Relaxed surfaces of Zr4CN3 (R-3m)

Miller indices refer to the conventional cell with roughly a = 3.3 Å, c = 32.0 Å. A slab's termination, or an adsorbate's site, needn't be the most stable one. Unless it was free, the lattice is the bulk crystal's, which may come from another functional.

A (01-18) slab (5 C, 15 N and 20 Zr atoms), relaxed in r2SCAN:
40
Lattice="3.2667 0 0 0 13.0689 0 0 0 24.2994" pbc="T T F"
N 0 0.05 7.519
N 0 3.283 7.531
N 0 6.444 7.52
C 0 9.823 7.491
Zr 1.633 8.183 7.594
Zr 1.633 11.448 7.636
Zr 1.633 1.631 7.691
Zr 1.633 4.88 7.655
N 1.633 4.868 9.781
C 1.633 8.172 9.802
Zr 0 9.789 9.847
N 1.633 11.468 9.822
Zr 0 0.044 9.852
N 1.633 1.631 9.876
Zr 0 3.215 9.87
Zr 0 6.56 9.875
N 0 0.002 12.15
Zr 1.633 1.617 12.145
C 0 6.537 12.15
Zr 1.633 8.167 12.128
N 0 9.845 12.146
N 0 3.229 12.154
Zr 1.633 4.906 12.172
Zr 1.633 11.456 12.155
Zr 0 6.514 14.425
Zr 0 9.858 14.43
N 1.633 11.442 14.424
Zr 0 13.029 14.447
N 1.633 1.605 14.477
Zr 0 3.284 14.452
C 1.633 4.902 14.497
N 1.633 8.205 14.518
Zr 1.633 8.193 16.645
Zr 1.633 11.442 16.608
Zr 1.633 1.625 16.664
Zr 1.633 4.89 16.705
C 0 3.251 16.808
N 0 6.63 16.779
N 0 9.79 16.769
N 0 13.023 16.78

A (0 1 -1 11) slab (6 C, 18 N and 24 Zr atoms), relaxed in r2SCAN with the first 18 atoms held:
48
Lattice="3.2667 0 0 1.6333 14.8823 0 0 0 26.8732" pbc="T T F"
N 1.633 8.754 11.259
Zr 3.267 10.413 11.557
C 1.633 12.018 11.802
Zr 3.267 13.623 12.046
N 3.267 0.4 12.345
Zr 1.633 1.996 12.581
N 3.267 3.591 12.816
Zr 1.633 5.186 13.051
N 3.267 6.782 13.287
Zr 1.633 8.442 13.586
C 3.267 10.046 13.83
Zr 1.633 11.651 14.075
N 3.267 13.31 14.373
Zr 3.267 0.024 14.61
N 1.633 1.619 14.845
Zr 3.267 3.214 15.08
N 1.633 4.81 15.316
Zr 3.267 6.47 15.614
Zr 3.267 14.552 7.562
C 3.267 1.15 7.751
Zr 1.633 2.77 8.175
N 3.267 4.387 8.27
Zr 1.633 5.904 8.655
N 3.267 7.538 8.745
Zr 1.633 9.084 9.128
N 3.267 10.647 9.267
Zr 1.633 12.301 9.51
C 3.267 13.984 9.707
Zr 3.267 0.692 10.067
N 1.633 2.38 10.304
Zr 3.267 3.985 10.586
N 1.633 5.566 10.809
Zr 3.267 7.147 11.053
C 1.633 8.056 15.89
Zr 3.267 9.662 16.082
N 1.633 11.3 16.413
Zr 3.267 12.904 16.588
N 1.633 14.541 16.901
Zr 1.633 1.338 17.278
N 3.267 2.877 17.338
Zr 1.633 4.527 17.514
C 3.267 6.084 17.929
Zr 1.633 7.693 18.08
N 3.267 9.375 18.424
Zr 1.633 10.922 18.521
N 3.267 12.439 18.865
Zr 1.633 14.162 19.034
N 1.633 0.525 19.203

A (01-15) slab (8 C, 24 N and 32 Zr atoms), relaxed in r2SCAN:
64
Lattice="6.5334 0 0 1.6333 11.6668 0 0 0 25.3508" pbc="T T F"
N 4.899 2.616 7.673
Zr 3.333 1.298 7.975
Zr 6.468 1.298 7.976
N 3.266 11.428 8.196
N 6.532 11.424 8.185
Zr 1.644 9.844 8.619
Zr 4.89 9.847 8.62
C 3.266 8.254 8.784
C 6.534 8.26 8.8
Zr 1.633 6.69 9.192
Zr 4.9 6.697 9.189
N 3.256 5.029 9.441
N 6.543 5.032 9.438
Zr 4.9 3.535 9.57
Zr 1.634 3.537 9.77
N 3.27 1.857 10.063
N 6.53 1.858 10.063
Zr 1.632 0.235 10.452
Zr 4.901 0.253 10.464
N 1.633 10.312 10.752
N 4.9 10.314 10.752
Zr 3.267 8.692 11.106
Zr 6.534 8.694 11.117
C 1.632 7.091 11.344
C 4.901 7.096 11.344
Zr 3.276 5.511 11.732
Zr 6.524 5.506 11.73
N 1.633 3.846 11.942
N 4.901 3.841 11.929
Zr 3.283 2.272 12.315
Zr 6.517 2.268 12.313
N 1.635 0.7 12.645
N 4.898 0.677 12.706
Zr 1.649 10.775 13.037
Zr 4.884 10.772 13.035
N 3.266 9.202 13.422
N 6.533 9.198 13.409
Zr 1.643 7.537 13.621
Zr 4.891 7.532 13.619
C 3.265 5.948 14.007
C 6.535 5.953 14.007
Zr 1.633 4.349 14.234
Zr 4.9 4.351 14.245
N 3.267 2.729 14.599
N 6.533 2.731 14.599
Zr 1.633 1.124 14.886
Zr 4.901 1.142 14.899
N 1.637 11.185 15.287
N 4.896 11.186 15.288
Zr 6.533 9.506 15.581
Zr 3.266 9.509 15.78
N 1.623 8.012 15.913
N 4.91 8.014 15.91
Zr 3.267 6.346 16.161
Zr 6.534 6.354 16.159
C 1.633 4.784 16.551
C 4.901 4.79 16.567
Zr 3.277 3.197 16.731
Zr 6.523 3.2 16.732
N 1.634 1.62 17.166
N 4.901 1.616 17.155
Zr 0.065 0.079 17.375
Zr 3.2 0.079 17.376
N 3.268 10.427 17.677
